Relaxed structures: La4HF3Cl8

Hydrostatic pressure was applied to La4HF3Cl8. The atoms and the lattice relaxed at each pressure.

La4HF3Cl8 (Imm2), at 0.5 GPa, relaxed in HSE06+D3 (VASP):
{"group": "Imm2", "cell": {"a": 4.117, "b": 25.591, "c": 7.155}, "sites": [["Cl", "4d", 0, 0.0682, 0.6754], ["Cl", "4d", 0, 0.1804, 0.335], ["Cl", "4d", 0, 0.3194, 0.33], ["Cl", "4d", 0, 0.4314, 0.6586], ["F", "2a", 0, 0, 0.3384], ["F", "4d", 0, 0.2508, 0.6656], ["H", "2b", 0, 0.5, 0.3309], ["La", "2a", 0, 0, 0.9982], ["La", "2b", 0, 0.5, 0.0059], ["La", "4d", 0, 0.2496, 0.9988]]}

La4HF3Cl8 (Imm2), at 0.5 GPa, relaxed in rVV10 (our DFT code):
{"group": "Imm2", "cell": {"a": 4.161, "b": 24.779, "c": 7.225}, "sites": [["Cl", "4d", 0, 0.0714, 0.3257], ["Cl", "4d", 0, 0.1772, 0.6633], ["Cl", "4d", 0, 0.3225, 0.6704], ["Cl", "4d", 0, 0.4282, 0.3414], ["F", "2a", 0, 0, 0.6629], ["F", "4d", 0, 0.2512, 0.3336], ["H", "2b", 0, 0.5, 0.6696], ["La", "2a", 0, 0, 0.0026], ["La", "2b", 0, 0.5, 0.9951], ["La", "4d", 0, 0.2494, 0.0005]]}

La4HF3Cl8 (Imm2), at 0.5 GPa, relaxed in r2SCAN+D3(BJ) (our DFT code):
{"group": "Imm2", "cell": {"a": 4.126, "b": 25.176, "c": 7.164}, "sites": [["Cl", "4d", 0, 0.0697, 0.6744], ["Cl", "4d", 0, 0.179, 0.3361], ["Cl", "4d", 0, 0.3208, 0.3302], ["Cl", "4d", 0, 0.43, 0.6585], ["F", "2a", 0, 0, 0.3373], ["F", "4d", 0, 0.251, 0.6664], ["H", "2b", 0, 0.5, 0.3301], ["La", "2a", 0, 0, 0.9975], ["La", "2b", 0, 0.5, 0.0049], ["La", "4d", 0, 0.2495, 0.9996]]}

La4HF3Cl8 (Imm2), at 1 GPa, relaxed in HSE06+D3 (VASP):
{"group": "Imm2", "cell": {"a": 4.109, "b": 25.142, "c": 7.141}, "sites": [["Cl", "4d", 0, 0.0693, 0.3249], ["Cl", "4d", 0, 0.1793, 0.6644], ["Cl", "4d", 0, 0.3205, 0.6702], ["Cl", "4d", 0, 0.4304, 0.3416], ["F", "2a", 0, 0, 0.6619], ["F", "4d", 0, 0.251, 0.3342], ["H", "2b", 0, 0.5, 0.6693], ["La", "2a", 0, 0, 0.002], ["La", "2b", 0, 0.5, 0.9943], ["La", "4d", 0, 0.2495, 0.001]]}

La4HF3Cl8 (Imm2), at 1 GPa, relaxed in rVV10 (our DFT code):
{"group": "Imm2", "cell": {"a": 4.154, "b": 24.462, "c": 7.213}, "sites": [["Cl", "4d", 0, 0.0721, 0.6742], ["Cl", "4d", 0, 0.1764, 0.3373], ["Cl", "4d", 0, 0.3232, 0.329], ["Cl", "4d", 0, 0.4275, 0.6586], ["F", "2a", 0, 0, 0.337], ["F", "4d", 0, 0.2515, 0.6664], ["H", "2b", 0, 0.5, 0.3304], ["La", "2a", 0, 0, 0.9974], ["La", "2b", 0, 0.5, 0.005], ["La", "4d", 0, 0.2493, 0.9996]]}

La4HF3Cl8 (Imm2), at 1 GPa, relaxed in r2SCAN+D3(BJ) (our DFT code):
{"group": "Imm2", "cell": {"a": 4.118, "b": 24.801, "c": 7.152}, "sites": [["Cl", "4d", 0, 0.0706, 0.6742], ["Cl", "4d", 0, 0.1781, 0.3368], ["Cl", "4d", 0, 0.3217, 0.3297], ["Cl", "4d", 0, 0.4291, 0.6583], ["F", "2a", 0, 0, 0.3371], ["F", "4d", 0, 0.2512, 0.6665], ["H", "2b", 0, 0.5, 0.33], ["La", "2a", 0, 0, 0.9973], ["La", "2b", 0, 0.5, 0.0049], ["La", "4d", 0, 0.2494, 0.9997]]}

La4HF3Cl8 (Imm2), at 1.5 GPa, relaxed in HSE06+D3 (VASP):
{"group": "Imm2", "cell": {"a": 4.102, "b": 24.796, "c": 7.128}, "sites": [["Cl", "4d", 0, 0.0701, 0.3249], ["Cl", "4d", 0, 0.1784, 0.6639], ["Cl", "4d", 0, 0.3213, 0.6705], ["Cl", "4d", 0, 0.4295, 0.3416], ["F", "2a", 0, 0, 0.6621], ["F", "4d", 0, 0.2511, 0.3341], ["H", "2b", 0, 0.5, 0.6693], ["La", "2a", 0, 0, 0.0022], ["La", "2b", 0, 0.5, 0.9943], ["La", "4d", 0, 0.2495, 0.0009]]}

La4HF3Cl8 (Imm2), at 1.5 GPa, relaxed in rVV10 (our DFT code):
{"group": "Imm2", "cell": {"a": 4.147, "b": 24.19, "c": 7.202}, "sites": [["Cl", "4d", 0, 0.0727, 0.3257], ["Cl", "4d", 0, 0.1757, 0.662], ["Cl", "4d", 0, 0.3239, 0.6717], ["Cl", "4d", 0, 0.4268, 0.3414], ["F", "2a", 0, 0, 0.6631], ["F", "4d", 0, 0.2518, 0.3336], ["H", "2b", 0, 0.5, 0.6695], ["La", "2a", 0, 0, 0.0027], ["La", "2b", 0, 0.5, 0.9949], ["La", "4d", 0, 0.2492, 0.0005]]}

La4HF3Cl8 (Imm2), at 1.5 GPa, relaxed in r2SCAN+D3(BJ) (our DFT code):
{"group": "Imm2", "cell": {"a": 4.112, "b": 24.497, "c": 7.14}, "sites": [["Cl", "4d", 0, 0.0713, 0.6744], ["Cl", "4d", 0, 0.1773, 0.3373], ["Cl", "4d", 0, 0.3224, 0.329], ["Cl", "4d", 0, 0.4284, 0.6585], ["F", "2a", 0, 0, 0.3371], ["F", "4d", 0, 0.2514, 0.6664], ["H", "2b", 0, 0.5, 0.3302], ["La", "2a", 0, 0, 0.9973], ["La", "2b", 0, 0.5, 0.0051], ["La", "4d", 0, 0.2493, 0.9996]]}
